Relaxed surfaces of SrMg9Ag3 (C2/m)

Miller indices refer to the conventional cell with roughly a = 5.7 Å, b = 14.4 Å, c = 7.7 Å, beta = 111.5°. A slab's termination, or an adsorbate's site, needn't be the most stable one. Unless it was free, the lattice is the bulk crystal's, which may come from another functional.

A (110) slab with CO added as an adsorbate (6 Ag, 1 C, 18 Mg, 1 O and 2 Sr atoms), relaxed in RPBE with the first 13 atoms held:
28
Lattice="7.6628 0 0 0.995 7.8308 0 0 0 24.2276" pbc="T T F"
Mg 8.277 7.554 6.624
Mg 4.286 3.882 6.972
Mg 3.662 7.044 7.316
Mg 7.216 2.828 7.437
Ag 1.608 5.037 7.601
Ag 4.998 1.019 7.717
Mg 6.377 5.68 8.325
Mg 2.379 2.231 8.538
Mg 3.304 5.061 9.989
Sr 0 0 10.076
Mg 3.831 0 10.076
Ag 0.497 3.915 10.076
Mg 5.353 2.769 10.164
Mg 6.174 5.515 11.557
Mg 2.283 2.157 11.798
Mg 5.224 0.692 12.623
Ag 7.112 2.962 12.592
Mg 1.422 5.196 12.561
Ag 3.779 6.849 12.58
Mg 4.342 3.776 13.367
Mg 0.446 0.348 13.736
Mg 1.247 3.163 14.87
Mg 3.288 0.945 14.973
Ag 6.001 1.846 15.037
Mg 2.958 5.853 15.233
Sr 6.624 5.969 15.334
C 1.373 4.96 16.481
O 8.145 5.203 17.279

A (110) slab with CO added as an adsorbate (6 Ag, 1 C, 18 Mg, 1 O and 2 Sr atoms), relaxed in RPBE with the first 13 atoms held:
28
Lattice="7.6628 0 0 0.995 7.8308 0 0 0 24.2276" pbc="T T F"
Mg 2.846 5.883 6.424
Sr 6.638 6.003 6.414
Mg 3.294 0.946 6.649
Ag 6.034 1.906 6.61
Mg 1.229 3.179 6.757
Mg 0.457 0.379 7.946
Mg 4.349 3.793 8.235
Mg 5.195 0.773 9.021
Ag 7.165 2.965 9.094
Ag 3.831 6.881 9.094
Mg 1.473 5.157 9.168
Mg 2.309 2.154 9.909
Mg 6.19 5.527 10.164
Mg 5.392 2.781 11.514
Sr 0.039 0.01 11.631
Ag 0.534 3.938 11.649
Mg 3.348 5.027 11.619
Mg 4.819 7.83 11.618
Mg 2.42 2.244 13.149
Mg 6.432 5.73 13.388
Ag 5.042 1.012 13.946
Ag 1.655 5.071 14.071
Mg 7.251 2.833 14.233
Mg 3.685 7.065 14.367
Mg 4.337 3.899 14.683
Mg 8.311 7.578 15.124
C 7.521 0.076 17.36
O 0.062 0.335 18.462

A (010) slab (6 Ag, 18 Mg and 2 Sr atoms), relaxed in r2SCAN with the first 11 atoms held:
26
Lattice="5.6729 0 0 -2.5577 7.0762 0 0 0 28.2092" pbc="T T F"
Mg 2.829 1.539 11.677
Mg 0.287 5.538 11.677
Sr 0 0 13.295
Mg -1.279 3.538 13.295
Ag 1.558 3.538 13.295
Mg 2.829 1.539 14.914
Mg 0.287 5.538 14.914
Mg 0.046 2.425 15.877
Mg 3.069 4.651 15.877
Ag 1.418 0 16.902
Ag 4.255 0 16.902
Mg -0.038 1.604 7.815
Mg 3.153 5.472 7.815
Mg 2.793 2.377 8.663
Mg 0.323 4.699 8.663
Ag 4.26 0.004 9.726
Ag -1.145 7.073 9.726
Mg 0.044 2.465 10.745
Mg 3.071 4.611 10.745
Mg 2.872 2.383 17.942
Mg 0.243 4.693 17.942
Mg 0.029 1.526 18.874
Mg 3.086 5.55 18.874
Ag -1.279 3.538 20.175
Sr 2.836 0 20.597
Mg 1.558 3.538 20.566

A (010) slab (12 Ag, 36 Mg and 4 Sr atoms), relaxed in r2SCAN with the first 18 atoms held:
52
Lattice="7.5242 0 0 -3.6674 10.6701 0 0 0 29.8274" pbc="T T F"
Sr 0 0 13.295
Mg 3.762 0 13.295
Ag 4.726 2.668 13.295
Mg -1.834 5.335 13.295
Sr 1.928 5.335 13.295
Ag -0.87 8.003 13.295
Mg 2.414 2.152 14.914
Mg -0.485 3.183 14.914
Mg 4.342 7.487 14.914
Mg 1.443 8.518 14.914
Mg 5.259 0.868 15.877
Mg 4.194 4.467 15.877
Mg -0.337 6.203 15.877
Mg -1.402 9.803 15.877
Ag 0.482 1.334 16.902
Ag 1.446 4.001 16.902
Ag 2.411 6.669 16.902
Ag 3.375 9.336 16.902
Mg 5.915 0.498 7.854
Mg -2.058 10.172 7.854
Mg 3.174 2.091 8.657
Mg -1.078 3.44 8.726
Mg 4.935 7.23 8.726
Mg 0.683 8.579 8.657
Ag 0.536 1.321 9.707
Ag 3.321 9.349 9.707
Ag 1.465 4.043 9.939
Ag 2.392 6.627 9.939
Mg 4.253 4.495 10.586
Mg -0.396 6.176 10.586
Mg 5.207 0.918 10.739
Mg -1.35 9.752 10.739
Mg 2.445 2.143 11.698
Mg -0.493 3.164 11.736
Mg 4.35 7.507 11.736
Mg 1.412 8.527 11.698
Mg 6.253 3.488 17.939
Mg -2.396 7.182 17.939
Mg 3.185 1.778 18.004
Mg 0.672 8.892 18.004
Mg 3.354 4.77 18.84
Mg 0.502 5.9 18.84
Mg 6.108 0.534 18.908
Mg -2.251 10.136 18.908
Ag -1.834 5.335 20.139
Ag 3.762 0 20.406
Mg 4.646 2.731 20.645
Mg -0.789 7.939 20.645
Sr 0.877 2.867 20.688
Sr 2.98 7.803 20.688
Mg 6.009 0.363 22.003
Mg -2.153 10.307 22.003

A (021) slab (9 Ag, 27 Mg and 3 Sr atoms), relaxed in r2SCAN with the first 13 atoms held:
39
Lattice="5.6729 0 0 0.2787 10.1049 0 0 0 29.1192" pbc="T T F"
Sr 0 0 12.828
Mg 2.829 2.233 12.793
Mg 5.719 3.541 12.752
Mg 0.233 6.563 12.905
Mg 3.123 7.872 12.863
Mg 3.069 5.1 14.34
Mg 3.107 10.027 15.06
Ag 1.558 2.478 15.354
Mg 4.394 2.478 15.354
Ag 1.697 7.53 15.354
Ag 4.533 7.53 15.354
Mg 0.287 5.033 15.648
Mg 0.325 9.96 16.368
Sr 2.883 5.145 7.607
Mg 5.733 7.335 7.714
Mg 5.704 2.905 7.805
Mg 3 8.688 7.887
Mg 2.866 1.647 8.032
Mg 5.635 0.091 9.105
Mg 5.702 5.04 9.959
Mg 1.566 7.593 10.313
Ag 1.432 2.545 10.358
Ag 4.301 2.532 10.366
Ag 4.426 7.576 10.361
Mg 2.871 0.044 10.65
Mg 2.925 4.986 11.253
Mg 3.114 8.493 17.812
Mg 3.026 1.385 17.877
Mg 0.264 2.747 17.855
Sr 3.097 4.966 17.933
Mg 0.271 7.2 17.854
Mg 0.468 10.081 19.508
Ag 1.678 2.448 20.195
Ag 4.459 2.453 20.175
Mg 0.227 4.894 20.197
Ag 4.468 7.409 20.19
Mg 1.708 7.471 20.605
Mg 3.366 10.077 20.734
Mg 3.105 4.732 21.297

A (110) slab (9 Ag, 27 Mg and 3 Sr atoms), relaxed in r2SCAN with the first 13 atoms held:
39
Lattice="7.5242 0 0 0.9642 7.6911 0 0 0 29.0364" pbc="T T F"
Mg 3.229 4.969 12.704
Sr 0 0 12.786
Mg 3.762 0 12.786
Ag 0.482 3.846 12.786
Mg 5.259 2.723 12.867
Mg 6.075 5.427 14.243
Mg 2.265 2.121 14.495
Mg 1.45 5.069 15.21
Ag 7.042 2.92 15.288
Ag 3.762 6.766 15.288
Mg 5.11 0.771 15.365
Mg 4.295 3.72 16.08
Mg 0.485 0.414 16.333
Sr 1.976 1.789 7.601
Mg 5.681 1.915 7.672
Ag 2.555 5.812 7.934
Mg 5.227 6.741 7.946
Mg 7.303 4.577 8.027
Mg 8.029 7.32 9.16
Mg 4.211 3.972 9.445
Ag 4.754 0.963 10.286
Mg 7.077 2.591 10.332
Ag 1.474 4.788 10.334
Mg 3.353 6.99 10.262
Mg 6.23 5.569 11.054
Mg 2.433 2.28 11.303
Mg 1.235 3.106 17.72
Mg 3.289 0.903 17.809
Ag 6.042 1.998 17.8
Mg 2.818 5.836 17.782
Sr 6.528 5.841 17.822
Mg 4.203 3.634 19.304
Mg 0.311 0.284 19.478
Ag 4.961 0.863 20.145
Ag 1.627 4.83 20.062
Mg 6.967 3.065 20.401
Mg 3.919 6.602 20.514
Mg 2.363 2.043 20.85
Mg 6.987 6.163 21.199

A (11-1) slab (9 Ag, 27 Mg and 3 Sr atoms), relaxed in r2SCAN with the first 15 atoms held:
39
Lattice="7.7513 0 0 1.1399 7.647 0 0 0 29.6065" pbc="T T F"
Mg 6.35 5.45 12.136
Mg 2.42 1.902 12.585
Mg 1.611 5.001 13.232
Mg 5.205 0.645 13.316
Mg 7.283 2.823 13.274
Ag 3.978 6.646 13.274
Mg 4.396 3.743 13.962
Mg 0.465 0.196 14.412
Mg 3.289 0.617 15.722
Ag 6.245 1.822 15.717
Mg 1.45 3.027 15.711
Ag 2.94 5.646 15.717
Sr 6.815 5.646 15.717
Mg 4.274 3.448 17.021
Mg 1.484 7.548 17.471
Mg 4.508 3.731 7.842
Mg 7.37 2.595 8.348
Mg 1.654 4.923 8.312
Mg 3.878 6.959 8.287
Ag 5.115 1.005 8.601
Mg 6.493 5.63 9.117
Mg 2.553 2.173 9.475
Ag 0.608 3.845 10.781
Mg 3.515 4.981 10.845
Sr 1.163 7.629 10.765
Ag 4.992 7.612 10.838
Mg 5.401 2.643 10.859
Mg 5.192 0.805 18.121
Mg 7.212 3.052 18.139
Ag 1.851 4.666 18.149
Mg 4.296 6.231 18.184
Mg 2.316 1.788 18.787
Mg 7.228 5.844 19.478
Mg 7.034 1.008 20.521
Ag 0.827 3.514 20.545
Mg 2.345 6.321 20.479
Ag 5.132 7.593 20.472
Sr 4.693 3.669 20.785
Mg 2.033 1.348 21.807

A (001) slab (12 Ag, 36 Mg and 4 Sr atoms), relaxed in r2SCAN:
52
Lattice="5.6729 0 0 0 14.4274 0 0 0 29.5523" pbc="T T F"
Mg 1.529 0 7.71
Ag 4.509 0 8.215
Mg 0.046 2.651 8.836
Mg 0.046 11.776 8.836
Mg 2.88 4.471 8.912
Mg 2.88 9.957 8.912
Mg 0.04 5.65 9.599
Mg 0.04 8.777 9.599
Mg 2.922 1.613 9.779
Mg 2.922 12.815 9.779
Sr 0.071 0 11.226
Sr 2.883 7.214 11.189
Ag 1.473 3.611 11.287
Ag 4.323 3.615 11.287
Ag 1.473 10.817 11.287
Ag 4.323 10.812 11.287
Mg 0.035 5.614 12.739
Mg 0.035 8.813 12.739
Mg 2.877 1.622 12.812
Mg 2.877 12.806 12.812
Mg 0.096 2.566 13.686
Mg 2.933 4.654 13.662
Mg 2.933 9.774 13.662
Mg 0.096 11.862 13.686
Ag 1.561 0 14.793
Mg 4.402 0 14.801
Mg 1.55 7.214 14.751
Ag 4.391 7.214 14.759
Mg 3.019 2.56 15.891
Mg 0.183 4.648 15.867
Mg 0.183 9.78 15.867
Mg 3.019 11.867 15.891
Mg 3.075 5.592 16.74
Mg 3.075 8.835 16.74
Mg 0.244 1.6 16.813
Mg 0.244 12.828 16.813
Ag 1.629 3.598 18.265
Ag 4.479 3.603 18.265
Sr 0.207 7.214 18.326
Ag 1.629 10.829 18.265
Ag 4.479 10.825 18.265
Sr 3.069 0 18.363
Mg 3.03 5.601 19.774
Mg 3.03 8.826 19.774
Mg 0.238 1.563 19.954
Mg 0.238 12.864 19.954
Mg 3.072 2.743 20.64
Mg 3.072 11.684 20.64
Mg 0.233 4.562 20.717
Mg 0.233 9.865 20.717
Ag 1.443 7.214 21.338
Mg 4.422 7.214 21.843

A (011) slab (24 Ag, 72 Mg and 8 Sr atoms), relaxed in r2SCAN:
104
Lattice="5.6729 0 0 0.5574 32.1386 0 0 0 28.1063" pbc="T T F"
Ag 1.531 3.385 8.034
Ag 4.395 3.357 8.067
Mg 5.763 5.815 8.146
Mg 3.108 12.616 8.464
Mg 0.656 28.686 8.487
Mg 0.273 13.881 8.597
Mg 3.478 29.906 8.624
Mg 4.453 21.063 8.687
Sr 0.083 0.101 8.97
Mg 1.753 8.182 9.042
Sr 3.119 16.128 9.135
Mg 5.107 23.991 9.07
Mg 0.251 10.879 9.151
Mg 3.519 26.887 9.153
Mg 1.532 21.63 9.313
Mg 3.003 5.421 9.358
Ag 4.664 8.096 9.504
Ag 2.4 24.27 9.684
Mg 5.94 18.412 9.857
Mg 2.91 2.035 9.953
Mg 0.707 26.374 10.438
Mg 0.163 3.369 10.464
Mg 3.178 10.35 10.453
Mg 3.153 19.352 10.622
Ag 1.715 12.826 10.97
Ag 4.567 12.822 10.964
Ag 2.101 28.838 10.99
Ag 4.916 28.844 10.97
Mg 5.926 15.323 11.286
Mg 3.469 31.337 11.303
Mg 0.28 6.236 11.386
Mg 3.527 22.287 11.542
Mg 3.128 7.471 11.762
Mg 0.687 23.534 11.838
Mg 0.468 20.5 12.196
Mg 3.021 4.359 12.263
Mg 4.404 1.535 12.442
Ag 4.603 17.605 12.43
Ag 1.577 1.544 12.452
Sr 0.312 9.596 12.462
Mg 1.724 17.623 12.47
Sr 3.496 25.681 12.49
Mg 0.696 30.903 12.544
Mg 3.16 14.847 12.568
Mg 3.155 11.734 13.181
Mg 0.622 27.783 13.182
Mg 0.379 12.981 13.545
Mg 0.234 3.897 13.552
Mg 3.382 19.953 13.613
Mg 3.524 29.044 13.569
Ag 1.656 6.365 13.994
Ag 4.5 6.356 13.994
Ag 2.009 22.422 14.112
Ag 4.853 22.413 14.112
Mg 3.127 8.825 14.493
Mg 3.543 31.873 14.537
Mg 0.457 15.797 14.561
Mg 0.602 24.881 14.554
Mg 0.214 0.995 14.925
Mg 3.354 17.044 14.925
Mg 3.349 13.93 15.539
Sr 3.013 3.097 15.616
Mg 4.785 11.155 15.636
Sr 0.524 19.182 15.644
Mg 0.697 30.013 15.562
Ag 1.907 11.173 15.676
Mg 2.105 27.243 15.664
Ag 4.932 27.234 15.654
Mg 3.488 24.419 15.843
Mg 0.368 8.278 15.911
Mg 0.15 5.244 16.269
Mg 3.381 21.307 16.345
Mg 2.983 6.491 16.565
Mg 0.556 22.542 16.72
Mg 0.583 13.455 16.82
Mg 3.598 29.58 16.803
Ag 1.942 15.956 17.142
Ag 4.794 15.952 17.136
Ag 2.151 32.073 17.137
Ag 4.966 32.079 17.117
Mg 3.356 9.426 17.484
Mg 0.673 25.408 17.642
Mg 0.129 2.404 17.668
Mg 3.331 18.428 17.653
Mg 0.569 10.366 18.249
Mg 3.599 26.743 18.153
Ag 4.109 4.508 18.422
Ag 1.845 20.682 18.602
Mg 3.506 23.357 18.749
Mg 4.977 7.148 18.793
Mg 2.99 1.891 18.954
Mg 1.402 4.787 19.036
Sr 3.39 12.65 18.971
Mg 0.585 17.899 18.955
Mg 4.756 20.596 19.064
Sr 0.753 28.677 19.136
Mg 2.056 7.715 19.419
Mg 0.563 14.897 19.509
Mg 3.588 31.011 19.482
Mg 0.181 0.092 19.62
Mg 3.401 16.162 19.642
Mg 0.746 22.963 19.96
Ag 2.114 25.42 20.039
Ag 4.978 25.392 20.072

A (111) slab (9 Ag, 27 Mg and 3 Sr atoms), relaxed in r2SCAN with the first 13 atoms held:
39
Lattice="7.7513 0 0 -3.0118 10.4281 0 0 0 25.3438" pbc="T T F"
Mg 0.465 3.423 11.282
Mg 3.289 4.798 11.346
Mg 2.32 8.12 11.384
Ag 2.838 1.939 12.006
Mg 5.207 7.153 12.006
Mg 0.344 6.186 12.628
Mg 5.21 0.455 12.729
Mg -0.626 9.508 12.666
Mg 0.471 1.325 13.533
Ag 1.8 3.878 13.797
Sr 5.675 3.878 13.797
Ag 4.17 9.092 13.797
Mg 3.129 6.431 14.061
Mg -0.45 9.77 7.778
Mg 5.131 0.985 7.921
Mg 4.439 4.28 8.22
Mg -0.442 3.184 8.384
Ag 2.022 8.531 8.615
Mg 1.531 5.673 8.974
Mg 4.394 7.163 8.976
Mg 2.406 2.326 9.123
Mg -0.437 7.763 9.954
Sr 4.731 10.419 10.205
Ag 6.243 5.181 10.282
Ag 0.786 10.407 10.288
Mg 5.244 2.512 10.566
Mg 1.248 8.662 14.845
Mg 3.242 1.619 14.874
Mg -1.653 7.249 14.854
Mg 6.194 0.509 15.652
Ag 0.847 5.822 15.66
Mg -1.738 10.015 15.956
Mg 0.417 2.893 16.212
Mg 3.16 4.386 16.401
Ag 5.235 2.682 16.827
Ag -0.3 7.966 17.139
Mg -1.485 5.264 17.151
Sr 3.458 7.79 17.435
Mg 3.845 0.138 17.478

A (130) slab (9 Ag, 27 Mg and 3 Sr atoms), relaxed in r2SCAN with the first 13 atoms held:
39
Lattice="7.5242 0 0 2.8926 10.774 0 0 0 25.4257" pbc="T T F"
Mg 4.342 4.478 11.272
Mg 7.188 2.878 11.416
Mg 9.116 10.299 11.68
Ag 1.446 0.557 12.129
Ag 6.655 5.944 12.129
Mg 4.194 1.59 12.578
Mg 6.122 9.01 12.841
Mg 8.967 7.411 12.986
Mg 4.342 6.645 13.676
Sr 1.928 3.963 13.915
Mg 5.691 3.963 13.915
Ag 3.375 9.35 13.915
Mg 7.039 1.281 14.154
Mg 6.437 8.638 7.752
Mg 8.937 6.735 7.933
Mg 8.367 3.524 8.301
Ag 3.366 4.835 8.742
Ag 8.725 9.831 8.85
Mg 6.114 5.476 8.958
Mg 5.147 2.227 9.103
Mg 0.497 0.664 9.301
Mg 6.277 10.691 10.073
Sr 3.837 7.952 10.266
Ag 2.447 2.577 10.407
Mg 7.528 7.906 10.398
Mg 1.44 5.291 10.698
Mg 2.408 0.493 14.872
Mg 8.146 9.711 14.964
Mg 7.1 6.348 15.102
Ag 4.784 1.882 15.711
Ag 2.421 7.447 15.708
Mg 5.119 8.426 16.048
Mg 4.285 5.281 16.442
Mg 6.955 3.414 16.623
Ag 1.46 5.209 16.932
Mg 2.524 2.677 17.197
Mg 6.663 10.679 17.542
Sr 10.356 10.667 17.522
Mg 7.885 7.852 17.556

A (20-1) slab (12 Ag, 36 Mg and 4 Sr atoms), relaxed in r2SCAN with the first 22 atoms held:
52
Lattice="10.1088 0 0 0.1867 10.1071 0 0 0 26.737" pbc="T T F"
Mg 5.226 2.664 11.883
Mg 7.536 4.931 11.883
Mg 0.2 6.408 11.902
Mg 3.885 10.026 11.902
Mg 0.3 3.38 12.001
Mg 3.073 4.857 12.02
Mg 5.382 7.125 12.02
Sr 0.343 9.948 11.951
Mg 6.911 9.87 12.001
Ag 2.769 2.328 13.369
Mg 7.824 2.328 13.369
Ag 2.863 7.381 13.369
Ag 7.917 7.381 13.369
Mg 5.239 1.275 14.736
Mg 8.924 4.893 14.736
Mg 0.343 7.638 14.717
Mg 2.653 9.905 14.717
Mg 1.841 4.736 14.835
Sr 5.382 4.815 14.786
Mg 5.526 8.354 14.835
Mg 0.313 1.992 14.854
Mg 8.299 9.831 14.854
Mg 7.529 2.617 7.769
Ag 7.596 7.231 7.951
Sr 5.164 4.968 8.98
Mg 0.214 7.723 8.964
Mg 8.181 9.959 9.039
Mg 0.165 2.117 9.126
Mg 8.778 4.977 9.145
Mg 2.556 10.061 9.054
Mg 5.159 1.363 9.241
Mg 5.434 8.532 9.298
Mg 1.584 4.819 9.415
Ag 2.709 2.399 10.414
Mg 2.801 7.439 10.464
Ag 7.79 2.348 10.557
Ag 7.947 7.536 10.608
Ag 2.915 2.364 16.135
Mg 2.972 7.265 16.084
Ag 7.889 2.247 16.3
Ag 7.976 7.359 16.358
Mg 6.867 9.877 17.36
Mg 0.292 3.305 17.517
Mg 0.313 6.271 17.478
Mg 7.652 4.765 17.564
Mg 3.922 9.89 17.608
Mg 5.38 2.552 17.655
Mg 5.503 7.052 17.778
Sr 0.358 9.84 17.771
Mg 3.124 4.751 17.871
Ag 2.705 7.488 18.652
Ag 2.546 2.071 18.778

A (13-1) slab (9 Ag, 27 Mg and 3 Sr atoms), relaxed in r2SCAN with the first 16 atoms held:
39
Lattice="7.7315 0 0 -3.4286 10.6156 0 0 0 26.4898" pbc="T T F"
Mg -2.333 10.059 11.228
Ag 6.017 0.406 11.733
Mg 0.437 5.714 11.733
Mg 3.208 1.369 12.239
Mg -2.024 7.273 12.495
Mg 0.922 8.687 12.499
Mg 2.898 6.353 13.347
Ag 1.58 3.809 13.498
Sr 5.446 3.809 13.498
Ag 3.732 9.117 13.498
Mg 0.262 1.265 13.648
Mg 5.184 0.345 14.501
Mg -1.19 9.547 14.496
Mg -0.048 6.25 14.756
Mg 2.723 1.905 15.262
Ag 4.874 7.212 15.262
Mg 6.216 3.302 7.888
Ag 3.583 4.449 8.48
Mg 0.843 5.048 8.759
Mg 2.125 2.016 8.983
Mg 6.953 0.613 9.055
Sr 3.144 7.658 9.779
Mg 0.561 10.252 9.763
Ag 4.828 2.375 10.084
Mg 5.736 5.264 10.068
Ag -0.566 7.753 10.157
Mg -0.006 2.779 11.02
Mg 2.919 4.24 11.075
Mg 2.095 8.175 15.713
Mg 0.214 3.397 16.02
Mg 3.094 4.853 15.981
Ag 5.952 5.142 16.801
Ag 0.433 10.407 16.811
Mg 5.11 2.443 16.968
Mg -0.956 7.977 17.208
Sr -3.311 10.569 17.163
Mg 0.888 5.774 17.881
Mg 3.952 6.915 18.01
Mg 1.582 8.753 18.676

A (131) slab (12 Ag, 36 Mg and 4 Sr atoms), relaxed in r2SCAN with the first 22 atoms held:
52
Lattice="10.1088 0 0 4.7264 9.7712 0 0 0 26.168" pbc="T T F"
Mg 12.075 7.448 10.763
Mg 4.883 3.649 11.722
Mg 4.739 6.704 12.039
Mg 1.498 0.058 12.071
Sr 5.039 0.063 12.163
Ag 7.402 4.949 12.163
Ag 12.457 4.949 12.163
Mg 8.581 0.068 12.256
Mg 10.066 3.193 12.287
Mg 9.922 6.249 12.605
Mg 2.729 2.449 13.563
Mg 7.324 7.376 13.629
Ag 12.379 7.376 13.629
Mg 7.193 2.531 13.695
Mg 4.727 8.503 14.653
Mg 9.965 1.787 14.971
Mg 11.45 4.913 15.002
Ag 2.52 0.031 15.095
Ag 7.574 0.031 15.095
Sr 4.883 4.917 15.095
Mg 8.424 4.922 15.187
Mg 9.909 8.047 15.219
Mg 7.768 2.247 7.761
Mg 12.429 7.56 7.792
Mg 2.112 2.41 7.896
Ag 7.417 7.289 8.073
Mg 9.769 8.716 8.66
Sr 9.89 5.022 9.043
Mg 4.902 2.014 9.104
Mg 6.324 4.96 9.139
Mg 4.922 8.118 9.305
Ag 2.6 0.082 9.388
Ag 7.464 0.086 9.429
Mg 3.317 5.015 9.379
Mg 10.06 1.332 9.652
Ag 2.404 2.543 10.732
Mg 7.507 2.575 10.716
Mg 7.679 7.337 10.701
Mg 5.023 1.372 15.431
Ag 7.566 2.407 16.573
Mg 12.685 7.362 16.581
Mg 2.406 2.403 16.693
Mg 6.982 7.39 16.68
Mg 9.854 3.615 17.654
Ag 12.406 4.904 17.71
Mg 11.301 9.769 17.739
Ag 7.273 4.904 17.763
Mg 8.394 9.666 17.837
Mg 9.855 6.598 17.891
Sr 10.113 0.048 18.033
Mg 5.182 2.924 18.092
Mg 4.768 6.027 18.357
